Relaxed surfaces of TiSn5O12 (P-421m)

Miller indices refer to the conventional cell with roughly a = 4.7 Å, c = 18.9 Å. A slab's termination, or an adsorbate's site, needn't be the most stable one. Unless it was free, the lattice is the bulk crystal's, which may come from another functional.

A (110) slab (96 O, 40 Sn and 8 Ti atoms), relaxed in r2SCAN:
144
Lattice="6.6907 0 0 0 18.9924 0 0 0 27.3952" pbc="T T F"
O 1.673 7.101 7.236
O 1.673 10.302 7.239
O 1.673 0.677 7.339
O 1.673 3.895 7.253
O 1.673 13.518 7.267
O 1.673 16.747 7.304
Ti 1.673 18.192 8.328
Sn 1.673 5.506 8.404
Sn 1.673 8.699 8.402
Sn 1.673 11.896 8.409
Sn 1.673 2.336 8.461
O 3.776 5.486 8.523
O 6.26 5.486 8.523
O 3.776 8.693 8.52
O 6.26 8.693 8.52
O 3.776 11.9 8.517
O 6.26 11.9 8.517
Sn 1.673 15.084 8.474
O 3.773 15.105 8.518
O 6.263 15.105 8.518
O 3.789 2.259 8.557
O 6.247 2.259 8.557
O 3.756 18.288 8.553
O 6.28 18.288 8.553
Sn 5.018 3.869 8.809
Sn 5.018 7.086 8.812
Sn 5.018 10.296 8.811
Sn 5.018 13.505 8.805
Ti 5.018 0.737 8.93
Sn 5.018 16.713 8.862
O 1.673 3.912 9.883
O 1.673 7.097 9.86
O 1.673 10.298 9.862
O 1.673 13.483 9.89
O 1.673 16.662 9.854
O 1.673 0.791 9.958
O 5.018 0.733 10.712
O 5.018 3.894 10.802
O 5.018 7.095 10.8
O 5.018 10.297 10.798
O 5.018 13.5 10.793
O 5.018 16.702 10.837
Ti 1.673 0.744 11.752
Sn 1.673 3.871 11.905
Sn 1.673 7.086 11.884
Sn 1.673 10.295 11.886
Sn 1.673 13.503 11.91
Sn 1.673 16.717 11.861
O 0.381 2.249 12.01
O 2.964 2.249 12.01
O 0.364 5.485 12.002
O 2.981 5.485 12.002
O 0.364 8.693 11.993
O 2.982 8.693 11.993
O 0.364 11.898 12.004
O 2.982 11.898 12.004
O 0.366 15.109 12.028
O 2.979 15.109 12.028
O 0.33 18.301 11.973
O 3.016 18.301 11.973
Sn 5.018 2.296 12.138
Sn 5.018 5.494 12.146
Sn 5.018 8.695 12.148
Sn 5.018 11.898 12.141
Sn 5.018 15.109 12.135
Ti 5.018 18.231 12.238
O 5.018 0.674 13.359
O 5.018 3.889 13.412
O 5.018 7.095 13.418
O 5.018 10.297 13.416
O 5.018 13.505 13.403
O 5.018 16.754 13.404
O 1.673 0.674 14.037
O 1.673 3.889 13.983
O 1.673 7.095 13.977
O 1.673 10.297 13.979
O 1.673 13.505 13.992
O 1.673 16.754 13.991
Sn 1.673 5.494 15.25
Sn 1.673 8.695 15.247
Ti 1.673 18.231 15.158
Sn 1.673 2.296 15.257
Sn 1.673 11.898 15.254
Sn 1.673 15.109 15.26
O 3.727 2.249 15.385
O 6.309 2.249 15.385
O 3.709 5.485 15.394
O 6.327 5.485 15.394
O 3.709 8.693 15.403
O 6.327 8.693 15.403
O 3.709 11.898 15.392
O 6.327 11.898 15.392
O 3.711 15.109 15.367
O 6.325 15.109 15.367
O 3.675 18.301 15.422
O 6.361 18.301 15.422
Sn 5.018 3.871 15.49
Sn 5.018 7.086 15.511
Sn 5.018 10.295 15.509
Sn 5.018 13.503 15.485
Sn 5.018 16.717 15.535
Ti 5.018 0.744 15.644
O 1.673 3.894 16.594
O 1.673 7.095 16.595
O 1.673 10.297 16.597
O 1.673 13.5 16.602
O 1.673 16.702 16.559
O 1.673 0.733 16.683
O 5.018 0.791 17.437
O 5.018 3.912 17.512
O 5.018 7.097 17.535
O 5.018 10.298 17.533
O 5.018 13.483 17.505
O 5.018 16.662 17.541
Ti 1.673 0.737 18.465
Sn 1.673 16.713 18.534
Sn 1.673 3.869 18.586
Sn 1.673 7.086 18.583
Sn 1.673 10.296 18.585
Sn 1.673 13.505 18.591
O 0.444 2.259 18.838
O 2.901 2.259 18.838
O 0.411 18.288 18.842
O 2.935 18.288 18.842
Sn 5.018 2.336 18.934
O 0.431 5.486 18.872
O 2.915 5.486 18.872
O 0.431 8.693 18.875
O 2.914 8.693 18.875
O 0.431 11.9 18.879
O 2.914 11.9 18.879
O 0.428 15.105 18.877
O 2.917 15.105 18.877
Sn 5.018 15.084 18.921
Sn 5.018 5.506 18.991
Sn 5.018 8.699 18.993
Sn 5.018 11.896 18.987
Ti 5.018 18.192 19.068
O 5.018 0.677 20.057
O 5.018 3.895 20.143
O 5.018 13.518 20.129
O 5.018 16.747 20.091
O 5.018 7.101 20.16
O 5.018 10.302 20.156

A (100) slab (72 O, 30 Sn and 6 Ti atoms), relaxed in r2SCAN:
108
Lattice="4.731 0 0 0 18.9924 0 0 0 28.4079" pbc="T T F"
O 3.042 5.464 7.211
O 3.066 8.683 7.183
O 3.067 11.889 7.185
O 3.066 15.104 7.236
O 2.991 18.311 7.321
O 3.114 2.246 7.362
Sn 2.454 7.091 8.223
Sn 2.457 10.288 8.213
Sn 2.462 13.481 8.232
Ti 2.622 0.79 8.307
Sn 2.435 3.903 8.3
Sn 2.462 16.663 8.334
O 1.358 2.315 9.093
O 1.335 5.517 9.105
O 1.339 8.695 9.065
O 1.343 11.889 9.071
O 1.349 15.068 9.125
O 1.335 18.211 9.193
O 3.819 0.702 9.723
O 3.784 10.296 9.74
O 3.786 3.902 9.794
O 3.78 7.096 9.751
O 3.786 13.493 9.759
O 3.82 16.718 9.814
Sn 0.059 2.294 10.65
Sn 0.025 8.697 10.626
Sn 0.029 11.895 10.632
Ti 0.178 18.23 10.642
Sn 0.023 5.503 10.658
Sn 0.022 15.099 10.662
O 0.963 7.105 11.544
O 0.967 10.294 11.53
O 1 0.69 11.551
O 0.975 3.901 11.555
O 0.963 13.493 11.551
O 0.964 16.724 11.564
O 3.33 2.249 12.12
O 3.328 5.491 12.123
O 3.327 8.694 12.102
O 3.328 11.894 12.104
O 3.332 15.098 12.126
O 3.343 18.305 12.107
Ti 2.499 0.721 13.018
Sn 2.396 3.874 13.025
Sn 2.394 7.095 13.019
Sn 2.397 10.293 13.01
Sn 2.394 13.494 13.021
Sn 2.425 16.71 13.044
O 1.493 2.25 13.901
O 1.466 5.492 13.927
O 1.464 8.698 13.926
O 1.464 11.891 13.924
O 1.472 15.105 13.931
O 1.456 18.298 13.958
O 3.821 0.695 14.45
O 3.838 3.887 14.477
O 3.83 7.102 14.484
O 3.83 10.295 14.482
O 3.831 13.5 14.481
O 3.859 16.742 14.507
Sn 0.059 2.283 15.364
Sn 0.029 5.498 15.387
Sn 0.031 8.699 15.398
Sn 0.028 11.898 15.389
Sn 0.03 15.119 15.383
Ti 0.133 18.271 15.389
O 0.977 0.687 16.301
O 0.966 3.894 16.282
O 0.963 7.098 16.303
O 0.962 10.299 16.306
O 0.962 13.502 16.285
O 0.964 16.744 16.288
O 3.329 2.269 16.843
O 3.329 5.5 16.857
O 3.332 8.698 16.878
O 3.329 11.887 16.864
O 3.34 15.091 16.853
O 3.365 18.303 16.857
Sn 2.387 3.894 17.746
Sn 2.389 13.49 17.75
Ti 2.544 0.763 17.766
Sn 2.395 7.097 17.776
Sn 2.391 10.295 17.782
Sn 2.424 16.698 17.758
O 1.454 2.274 18.594
O 1.42 5.499 18.648
O 1.42 15.091 18.614
O 1.418 8.697 18.667
O 1.414 11.897 18.657
O 1.454 18.29 18.685
O 3.701 0.782 19.215
O 3.715 3.924 19.283
O 3.709 7.103 19.337
O 3.705 10.298 19.342
O 3.701 13.476 19.303
O 3.723 16.677 19.315
Sn 0.097 2.33 20.074
Sn 0.069 15.09 20.108
Ti 0.256 18.202 20.101
Sn 0.097 5.511 20.176
Sn 0.092 8.705 20.195
Sn 0.089 11.902 20.185
O 0.749 16.747 21.046
O 0.626 0.681 21.087
O 0.7 3.888 21.172
O 0.702 7.103 21.223
O 0.701 10.309 21.225
O 0.677 13.529 21.197

A (210) slab (120 O, 50 Sn and 10 Ti atoms), relaxed in r2SCAN with the first 72 atoms held:
180
Lattice="10.5789 0 0 0 18.9924 0 0 0 25.9028" pbc="T T F"
Ti 9.521 0.728 10.944
Sn 9.521 3.865 10.944
Sn 9.521 7.083 10.944
Sn 9.521 10.298 10.944
Sn 9.521 13.511 10.944
Sn 9.521 16.72 10.944
O 0.854 0.686 11.582
O 0.883 3.874 11.591
O 0.884 7.087 11.591
O 0.884 10.301 11.591
O 0.884 13.517 11.591
O 0.903 16.752 11.598
O 5.694 2.24 11.847
O 5.7 5.476 11.828
O 5.7 8.691 11.828
O 5.7 11.906 11.828
O 5.7 15.119 11.828
O 5.71 18.307 11.799
Sn 2.116 2.272 12.002
Sn 2.116 5.482 12.002
Sn 2.116 8.694 12.002
Sn 2.116 11.909 12.002
Sn 2.116 15.128 12.002
Ti 2.116 18.264 12.002
O 9.117 2.24 12.157
O 9.11 5.476 12.176
O 9.11 8.691 12.176
O 9.11 11.906 12.176
O 9.11 15.119 12.176
O 9.101 18.307 12.206
O 3.377 0.686 12.422
O 3.348 3.874 12.413
O 3.348 7.087 12.413
O 3.347 10.301 12.413
O 3.347 13.517 12.413
O 3.329 16.752 12.406
Ti 5.289 0.728 13.06
Sn 5.289 3.865 13.06
Sn 5.289 7.083 13.06
Sn 5.289 10.298 13.06
Sn 5.289 13.511 13.06
Sn 5.289 16.72 13.06
O 7.202 0.686 13.697
O 7.231 3.874 13.707
O 7.231 7.087 13.707
O 7.232 10.301 13.707
O 7.231 13.517 13.707
O 7.25 16.752 13.713
O 1.468 5.476 13.944
O 1.468 8.691 13.944
O 1.468 11.906 13.944
O 1.469 15.119 13.943
O 1.478 18.307 13.914
O 1.462 2.24 13.963
Sn 8.463 2.272 14.118
Sn 8.463 5.482 14.118
Sn 8.463 8.694 14.118
Sn 8.463 11.909 14.118
Sn 8.463 15.128 14.118
Ti 8.463 18.264 14.118
O 4.885 2.24 14.273
O 4.879 5.476 14.292
O 4.879 8.691 14.292
O 4.879 11.906 14.292
O 4.879 15.119 14.292
O 4.869 18.307 14.321
O 9.724 0.686 14.538
O 9.695 3.874 14.529
O 9.695 7.087 14.528
O 9.695 10.301 14.528
O 9.695 13.517 14.528
O 9.676 16.752 14.522
O 9.399 3.878 7.132
O 9.355 7.098 7.122
O 9.356 10.305 7.118
O 9.397 13.527 7.113
O 9.449 0.683 7.174
O 9.405 16.748 7.241
O 3.631 5.468 7.615
O 3.607 8.696 7.574
O 3.637 11.895 7.583
O 3.633 15.134 7.632
O 3.568 2.24 7.662
Sn 10.415 5.504 7.739
Sn 10.405 8.701 7.732
Sn 10.415 11.9 7.733
O 3.559 18.315 7.671
Sn 10.483 2.319 7.788
Sn 10.474 15.09 7.766
Ti 10.293 18.215 7.818
O 1.206 0.755 8.028
O 1.16 7.099 8.035
O 1.158 10.297 8.038
O 1.153 16.689 8.028
O 1.188 3.929 8.082
O 1.187 13.473 8.057
Ti 3.057 0.781 8.565
Sn 3.14 7.096 8.645
Sn 3.146 3.896 8.733
Sn 3.138 10.297 8.651
Sn 3.167 13.497 8.652
Sn 3.08 16.689 8.743
O 5.261 0.69 9.331
O 5.254 3.862 9.301
O 5.24 7.095 9.284
O 5.24 10.298 9.289
O 5.259 13.527 9.294
O 5.25 16.757 9.395
O 9.86 2.247 9.735
O 9.857 5.482 9.702
O 9.852 8.692 9.699
O 9.855 11.902 9.698
O 9.873 15.107 9.709
O 9.87 18.301 9.672
Sn 6.34 2.277 9.945
Sn 6.282 5.488 9.912
Sn 6.292 8.696 9.914
Sn 6.287 11.906 9.913
Sn 6.331 15.126 9.924
Ti 6.187 18.257 9.999
O 2.813 2.314 10.091
O 2.827 5.512 10.095
O 2.811 8.695 10.072
O 2.827 11.899 10.077
O 2.8 15.08 10.096
O 7.62 0.702 10.192
O 7.593 3.901 10.197
O 7.581 7.088 10.188
O 7.582 10.301 10.188
O 7.592 13.498 10.192
O 7.585 16.725 10.186
O 2.753 18.226 10.166
Sn 1.03 3.871 15.228
Sn 1.02 16.713 15.201
Sn 1.009 7.085 15.293
Sn 1.016 10.299 15.284
Sn 1.012 13.513 15.294
Ti 0.917 0.751 15.357
O 3.069 0.694 16.036
O 7.786 2.31 16.05
O 3.051 3.88 16.036
O 7.739 5.517 16.031
O 3.058 7.098 16.04
O 3.065 10.299 16.043
O 3.069 13.519 16.042
O 7.723 15.065 16.014
O 3.102 16.746 15.962
Ti 4.192 18.241 16.037
O 7.811 18.251 15.998
O 7.756 8.694 16.058
O 7.762 11.895 16.059
Sn 4.295 2.3 16.176
Sn 4.271 5.495 16.189
Sn 4.291 8.698 16.197
Sn 4.286 11.903 16.197
Sn 4.308 15.107 16.202
O 0.695 2.235 16.374
O 0.711 5.457 16.425
O 0.698 8.694 16.443
O 0.711 11.904 16.446
O 0.719 15.142 16.419
O 0.705 18.301 16.408
O 5.393 0.723 16.903
O 5.411 3.915 16.904
O 5.41 7.093 16.938
O 5.42 10.298 16.933
O 5.42 13.484 16.941
O 5.377 16.71 16.872
Sn 7.447 3.895 17.335
Sn 7.401 16.69 17.293
Ti 7.247 0.768 17.421
Sn 7.446 7.091 17.41
Sn 7.452 10.294 17.411
Sn 7.452 13.493 17.412
O 7.352 2.237 18.473
O 7.497 15.129 18.548
O 7.402 18.32 18.475
O 7.519 5.463 18.57
O 7.49 8.689 18.602
O 7.503 11.892 18.605
